Relaxed structures: amorphous Hf53Zr47 oxynitride with 39% N

A learned potential made each cell by melting and quenching, and DFT then relaxed it at 0 K.

A cell of the glass, with its volume free (Hf20N24O38Zr17), relaxed in r2SCAN+rVV10:
99
Lattice="10.8146 0 0 0 10.8146 0 0 0 10.8146" pbc="T T T"
N 0.571 2.999 0.014
O 0.289 8.286 0.217
Zr 1.287 4.852 0.303
Zr 7.084 5.294 0.432
N 6.247 7.743 0.399
O 3.686 9.489 0.476
Zr 1.83 1.552 0.838
N 2.411 6.718 0.878
N 4.993 5.326 0.976
Hf 10.029 10.413 1.018
O 6.102 0.021 1.134
Zr 7.406 1.889 1.131
Hf 4.541 3.238 1.145
Zr 8.154 7.957 1.424
N 3.727 1.346 1.479
O 10.648 5.599 1.571
Zr 5.306 9.047 1.776
N 2.654 3.998 2.075
Hf 0.574 7.346 2.143
O 0.47 0.746 2.224
O 9.882 8.788 2.278
O 8.682 0.482 2.449
Hf 3.521 5.931 2.416
O 7.831 6.126 2.484
N 5.962 2.699 2.615
O 8.516 3.173 2.708
N 7.078 8.815 2.968
O 4.766 7.426 3.121
O 0.198 3.72 3.242
Hf 9.45 5.004 3.318
Hf 4.803 1.098 3.359
Hf 10.054 1.903 3.413
O 4.223 9.957 3.383
N 2.039 7.494 3.521
O 10.383 6.701 3.948
Hf 2.098 3.543 4.015
Zr 6.58 7.169 4.269
Zr 7.996 10.41 4.308
N 3.406 2.026 4.449
O 6.065 5.126 4.39
Zr 7.09 3.017 4.593
O 3.246 5.087 4.584
Zr 3.471 8.468 4.569
N 6.251 0.983 4.972
N 8.8 1.539 5.022
N 0.697 1.982 5.012
O 1.725 9.707 4.952
N 8.947 4.191 5.192
Hf 0.474 8.077 5.211
N 9.648 9.389 5.199
Hf 2.231 0.743 5.439
O 6.887 9.195 5.632
O 7.972 6.745 5.681
O 4.907 7.27 5.717
Zr 4.739 5.202 6.026
O 4.082 10.012 6.24
Hf 10.033 2.53 6.37
O 2.341 7.544 6.376
O 6.221 3.807 6.612
Hf 8.608 8.442 6.637
O 0.322 4.385 6.822
Zr 9.134 5.41 6.815
Hf 5.958 0.078 6.913
N 10.494 7.105 6.944
O 2.143 1.462 7.291
N 3.368 4.742 7.6
Hf 1.471 5.914 7.555
Hf 3.877 8.479 7.652
O 4.944 1.828 7.876
O 7.55 9.671 7.893
O 7.424 1.298 7.994
O 8.697 3.77 8.037
N 10.281 1.43 8.189
O 5.275 7.105 8.346
O 8.21 7.131 8.298
Hf 3.279 2.749 8.373
O 2.25 9.404 8.53
O 10.265 9.456 8.464
Hf 6.662 3.1 8.587
Hf 1.191 0.271 8.716
N 5.166 9.783 8.779
Hf 8.848 0.067 8.896
O 2.915 7.1 9.027
Zr 6.609 8.295 9.281
O 6.142 4.972 9.356
N 0.5 5.842 9.382
Zr 9.979 7.446 9.384
N 2.758 1.259 9.748
Hf 4.292 5.714 9.744
Zr 9.703 2.888 9.769
O 3.218 4.013 10.143
Zr 4.632 0.482 10.336
N 5.69 2.301 10.441
Zr 2.238 8.447 10.451
O 8.602 9.24 10.534
N 9.017 1.07 10.678
N 7.984 3.551 10.729
O 0.921 10.64 10.697
O 8.684 6.52 10.761

A cell of the glass, with its volume free (Hf20N24O38Zr17), relaxed in r2SCAN+rVV10:
99
Lattice="10.8962 0 0 0 10.8962 0 0 0 10.8962" pbc="T T T"
N 1.929 2.04 0.018
O 7.709 3.041 0.22
N 5.51 4.738 0.23
O 4.38 6.988 0.215
N 10.098 1.663 0.326
O 7.72 7.956 0.301
O 7.651 10.879 0.391
N 4.739 1.311 0.462
O 10.436 4.188 0.754
O 5.528 9.23 0.794
Hf 3.931 3.22 0.991
Hf 0.965 8.792 1.235
Hf 2.852 0.423 1.287
N 2.98 9.181 1.417
N 10.818 6.916 1.503
Hf 5.974 7.289 1.468
Hf 6.022 0.136 1.634
Hf 9.314 0.287 1.575
Hf 6.9 4.154 1.653
N 0.844 10.878 1.694
Zr 0.566 2.6 1.762
Zr 8.884 7.69 1.984
N 7.615 6.017 2.248
N 2.631 2.23 2.482
N 5.145 3.507 2.725
N 7.544 0.673 3.043
O 4.511 7.344 3.006
N 9.553 9.534 2.993
O 4.375 10.876 2.953
N 6.92 8.457 3.105
N 10.322 1.54 3.203
O 0.905 4.309 3.151
Zr 0.808 6.411 3.346
N 1.356 8.407 3.436
O 7.706 3.665 3.52
Hf 3.303 9.016 3.473
Hf 0.402 10.599 3.796
O 9.826 6.966 3.999
Zr 3.432 1.56 4.23
Hf 7.843 9.908 4.182
Zr 8.44 5.455 4.395
Zr 8.781 2.113 4.519
Zr 5.768 3.891 4.645
Zr 5.743 7.526 4.659
N 2.355 10.694 4.651
O 9.674 3.963 5.011
Zr 0.772 3.818 5.117
N 6.627 5.797 5.137
N 1.14 5.855 5.422
O 4.876 2.229 5.517
O 2.401 2.769 5.546
O 8.389 0.367 5.729
O 4.145 4.906 5.728
N 3.797 8.196 5.65
O 10.859 9.761 5.696
O 6.49 9.088 5.802
O 10.548 1.77 5.908
O 7.291 2.803 5.866
Zr 10.601 7.596 6.006
O 9.119 6.19 6.419
Hf 2.206 9.682 6.486
Hf 2.883 6.484 6.657
Zr 4.033 3.33 7.136
Zr 10.09 0.34 7.165
N 1.37 7.862 7.213
Hf 7.148 1.371 7.264
Hf 5.163 8.799 7.505
O 3.749 10.404 7.455
O 9.603 8.407 7.634
O 2.705 1.94 8.028
O 2.698 4.838 8.022
O 0.83 10.374 8.133
N 5.493 2.012 8.155
O 5.398 4.813 8.209
Zr 8.444 6.571 8.271
O 8.271 10.775 8.301
O 6.94 7.92 8.409
O 8.1 2.504 8.512
N 3.965 7.415 8.457
O 10.743 1.785 8.72
Zr 0.246 8.482 9.009
Hf 4.146 0.878 9.197
O 0.123 4.334 9.173
Hf 1.843 3.27 9.285
O 8.089 4.892 9.269
N 5.404 9.981 9.253
Zr 6.405 3.569 9.457
O 10.078 6.783 9.526
Hf 4.096 5.585 9.641
O 3.98 3.314 9.712
Zr 7.354 9.539 9.77
Hf 9.48 3.139 9.918
Hf 0.57 0.504 10.148
O 2.631 10.529 10.125
O 1.663 7.727 10.37
Hf 3.816 8.746 10.398
Zr 0.464 5.746 10.749
N 10.407 9.627 10.652
O 2.376 4.886 10.797

A cell of the glass, with its volume free (Hf19N24O36Zr17), relaxed in r2SCAN+rVV10:
96
Lattice="10.8122 0 0 0 10.8122 0 0 0 10.8122" pbc="T T T"
Zr 2.728 10.042 0.136
O 5.577 5.66 0.212
O 2.528 1.385 0.325
O 1.154 8.844 0.794
N 3.264 6.832 0.912
O 5.292 8.622 0.882
O 4.119 3.383 1
Zr 7.278 8.899 1.088
O 8.023 4.662 1.217
N 0.207 5.458 1.169
O 8.597 7.395 1.215
O 6.984 0.192 1.382
N 0.19 2.298 1.498
Hf 4.266 5.337 1.921
Zr 1.494 7.064 1.896
N 9.473 9.86 1.884
Hf 6.978 3.085 1.954
O 3.417 10.391 2.022
Hf 3.619 1.638 2.103
Hf 9.215 5.862 2.294
Hf 0.93 3.901 2.585
Zr 10.022 0.994 2.761
Zr 4.539 8.737 2.834
O 5.457 1.936 2.989
N 8.284 2.06 3.134
O 5.87 4.448 3.072
N 2.452 5.352 3.054
O 6.96 8.954 3.104
N 2.414 2.531 3.347
O 5.085 6.794 3.3
O 10.681 7.226 3.299
O 2.571 8.246 3.327
Zr 6.887 0.267 3.606
Hf 9.154 8.746 3.609
O 10.176 4.47 3.724
N 8.431 6.648 4.114
O 4.956 10.255 4.111
O 0.068 9.642 4.45
N 10.686 1.669 4.602
Hf 6.542 5.985 4.668
Hf 5.478 3.13 4.816
N 8.468 10.367 4.818
Hf 2.842 5.898 5.012
Zr 1.873 8.946 5.107
Zr 8.95 2.848 5.202
O 7.281 4.136 5.204
Hf 10.171 6.036 5.249
Hf 2.002 2.195 5.325
N 6.421 1.367 5.426
O 3.648 7.863 5.628
N 2.5 0.084 5.681
N 4.741 5.183 5.696
N 1.15 6.992 5.754
Hf 4.541 0.385 5.95
Hf 10.311 0.106 6.032
N 3.994 2.444 5.993
N 2.004 4.269 6.131
O 9.952 4.266 6.343
O 6.874 6.976 6.441
Hf 7.435 0.047 6.731
O 8.906 1.532 6.719
O 9.586 7.04 6.92
N 5.672 9.679 6.908
Zr 5.04 7.465 7.024
O 0.858 9.501 7.109
N 0.752 1.629 7.206
Hf 3.803 4.251 7.413
O 8.896 9.611 7.419
Hf 0.691 3.78 7.734
Zr 0.613 7.455 7.802
Zr 2.008 0.247 7.861
O 4.022 0.705 8.065
N 4.007 6.165 8.275
Zr 8.277 7.865 8.32
O 6.826 0.633 8.622
O 5.304 3.637 8.737
N 0.864 5.663 8.653
N 2.455 3.037 8.903
Hf 5.233 10.033 8.922
O 6.101 8.012 8.984
O 8.255 5.757 9.216
N 3.442 9.002 9.299
O 10.321 3.556 9.527
N 10.087 7.796 9.466
O 1.053 10.702 9.777
Zr 4.125 2.337 9.874
Zr 6.786 4.556 9.936
Hf 10.215 5.61 10.016
Zr 4.34 7.163 10.04
O 8.051 9.499 10.107
O 9.624 0.821 10.346
Hf 7.637 0.874 10.402
Zr 0.56 1.995 10.367
O 4.766 0.442 10.533
Zr 10.207 9.54 10.699
N 6.846 2.69 10.765

A cell of the glass, with its volume free (Hf20N24O38Zr17), relaxed in r2SCAN+rVV10:
99
Lattice="10.9606 0 0 0 10.9606 0 0 0 10.9606" pbc="T T T"
N 7.824 9.429 0.046
Hf 0.273 7.343 0.27
Hf 2.58 9.586 0.349
N 7.726 3.166 0.401
Zr 9.905 3.204 0.403
O 6.342 7.588 0.641
O 9.766 0.974 0.87
O 1.05 3.443 0.882
N 4.186 5.193 0.855
O 9.256 7.036 1.066
O 2.164 0.433 1.204
Zr 4.604 1.055 1.219
O 0.562 9.137 1.36
Hf 4.561 7.214 1.469
O 5.293 9.994 1.495
Hf 0.327 0.269 1.947
N 5.581 2.673 2.131
O 0.637 6.199 2.103
N 3.012 8.454 2.117
Hf 7.16 9.029 2.153
N 9.644 4.12 2.257
Hf 7.612 3.466 2.599
Hf 4.606 4.418 2.671
N 6.59 5.193 2.654
Hf 0.752 4.127 2.833
Hf 9.492 6.266 3.002
O 3.983 0.566 3.151
O 0.395 1.957 3.187
N 5.551 8.064 3.198
O 7.618 10.668 3.211
O 2.781 3.579 3.278
Zr 1.228 8.432 3.326
N 8.131 7.852 3.513
Hf 4.195 9.54 3.596
N 0.018 10.188 3.685
O 4.404 5.843 4.097
N 10.599 7.55 4.178
Zr 6.54 6.527 4.299
Zr 3.601 2.064 4.478
O 10.953 4.883 4.526
N 7.985 2.672 4.592
O 8.437 5.538 4.646
O 2.482 9.251 4.74
Zr 9.271 9.103 4.803
Zr 7.282 0.711 4.942
Hf 0.211 0.924 4.936
O 5.425 1.841 5.311
O 2.128 6.579 5.307
N 2.204 1.063 5.383
O 9.314 0.195 5.481
O 4.759 10.141 5.526
Hf 9.328 3.978 5.643
O 7.413 9.653 5.848
Hf 0.256 6.653 5.9
Hf 3.609 5.454 5.986
O 2.968 3.568 6.095
O 5.588 4.822 6.079
O 6.127 7.25 6.284
N 10.72 2.376 6.444
O 9.974 8.266 6.593
Hf 2.655 10.312 6.566
Zr 6.444 3.065 6.661
O 7.536 1.285 6.998
O 10.48 5.174 6.991
Zr 5.858 9.168 6.967
N 7.965 4.36 7.183
N 0.686 10.642 7.175
Zr 1.744 2.386 7.264
Zr 9.513 0.931 7.544
O 3.678 8.914 7.673
O 3.314 1.035 7.787
O 1.104 7.201 7.758
Hf 6.06 5.965 7.886
N 4.048 5.974 7.987
Hf 10.873 9.038 8.325
O 5.916 10.496 8.537
N 6.005 3.119 8.744
Zr 0.307 5.295 8.835
O 6.512 7.907 8.816
N 1.555 3.637 8.874
Zr 2.842 7.423 8.928
O 9.376 10.322 8.917
Zr 4.84 1.325 9.09
Hf 8.174 3.771 9.123
N 9.201 2.006 9.291
O 9.954 7.51 9.563
O 6.899 5.492 9.803
N 1.363 8.846 9.871
N 9.737 4.779 10.04
N 1.678 6.083 10.284
Hf 5.778 9.473 10.329
Zr 8.051 7.29 10.39
O 4.003 10.752 10.367
Hf 8.355 0.448 10.481
Zr 2.53 4.075 10.649
O 4.051 8.149 10.574
O 6.315 0.739 10.732
N 4.082 2.541 10.665
Zr 5.814 3.85 10.898

A cell of the glass, with its volume free (Hf19N24O38Zr18), relaxed in r2SCAN+rVV10:
99
Lattice="10.8078 0 0 0 10.8078 0 0 0 10.8078" pbc="T T T"
N 5.302 4.685 0.071
Hf 10.758 4.872 0.145
O 6.328 1.511 0.233
O 1.467 0.021 0.307
O 4.345 10.015 0.332
Hf 8.6 7.701 0.569
O 7.201 9.297 0.736
O 3.322 1.861 0.822
N 1.789 5.294 0.989
N 10.345 8.97 0.997
Hf 8.244 2.238 1.335
Hf 5.431 8.421 1.255
N 9.918 6.336 1.47
Hf 0.948 7.435 1.497
O 9.942 3.706 1.84
Hf 5.935 5.343 1.935
N 4.153 6.733 1.915
O 7.123 7.032 1.903
Zr 3.337 0.19 2.033
N 7.415 3.927 2.327
Hf 0.272 10.442 2.278
N 9.694 1.164 2.421
O 2.049 9.187 2.494
Zr 2.971 5.193 2.824
N 4.7 9.531 2.782
O 1.653 1.107 2.909
O 7.108 1.238 2.953
Hf 9.025 5.328 3.125
Zr 0.184 2.689 3.283
N 4.749 4.22 3.259
O 1.511 6.81 3.397
O 4.438 1.355 3.707
O 1.937 3.709 3.816
Hf 3.487 7.963 3.757
Zr 6.382 2.977 3.87
O 10.248 9.768 3.921
O 5.562 7.223 4.072
O 9.311 7.196 4.179
Zr 8.708 0.551 4.283
Hf 5.452 10.471 4.436
N 10.265 4.456 4.526
N 7.336 5.18 4.71
Zr 7.452 7.594 4.818
N 7.341 9.717 4.757
O 10.409 1.686 4.891
Zr 3.317 2.673 4.921
N 3.336 6.082 4.864
O 3.786 9.364 5.153
Zr 1.255 5.504 5.334
N 7.65 2.197 5.397
Zr 5.345 5.596 5.436
Zr 10.437 8.707 5.633
N 4.936 3.39 5.937
O 2.344 1.358 6.061
Zr 8.808 3.903 6.062
O 1.203 9.883 6.304
O 9.445 10.553 6.303
N 5.39 0.173 6.497
O 2.237 4.087 6.489
O 6.151 7.587 6.503
N 0.559 6.983 6.561
O 8.694 8.159 6.645
Hf 0.319 0.943 6.671
Hf 3.296 10.423 6.868
Zr 6.291 1.992 7.058
Zr 7.348 9.834 7.054
O 10.171 2.805 7.194
O 8.466 5.437 7.397
O 5.534 5.401 7.665
Hf 3.747 4.193 7.838
O 7.751 3.255 7.869
N 3.375 8.683 8.027
N 7.664 0.699 8.237
Zr 5.048 7.518 8.245
Hf 1.594 7.219 8.334
Zr 9.226 6.949 8.366
N 3.27 6.029 8.613
N 0.105 0.864 8.729
O 5.316 2.928 8.659
O 6.247 9.249 8.716
N 2.991 0.576 8.757
Hf 9.237 2.195 8.951
O 0.922 9.017 8.981
Zr 7.046 4.736 9.156
N 0.072 6.259 9.41
O 8.852 8.886 9.411
O 2.985 3.429 9.56
Hf 2.863 9.616 9.803
Zr 1.744 1.752 9.898
N 7.885 6.42 9.868
Zr 10.378 10.072 9.958
Hf 7.027 10.668 10.047
O 0.086 3.038 10.106
O 4.95 7.49 10.283
O 8.275 3.465 10.361
O 8.844 0.758 10.611
Hf 4.77 2.731 10.577
Hf 3.477 6.008 10.679
O 2.278 7.742 10.728
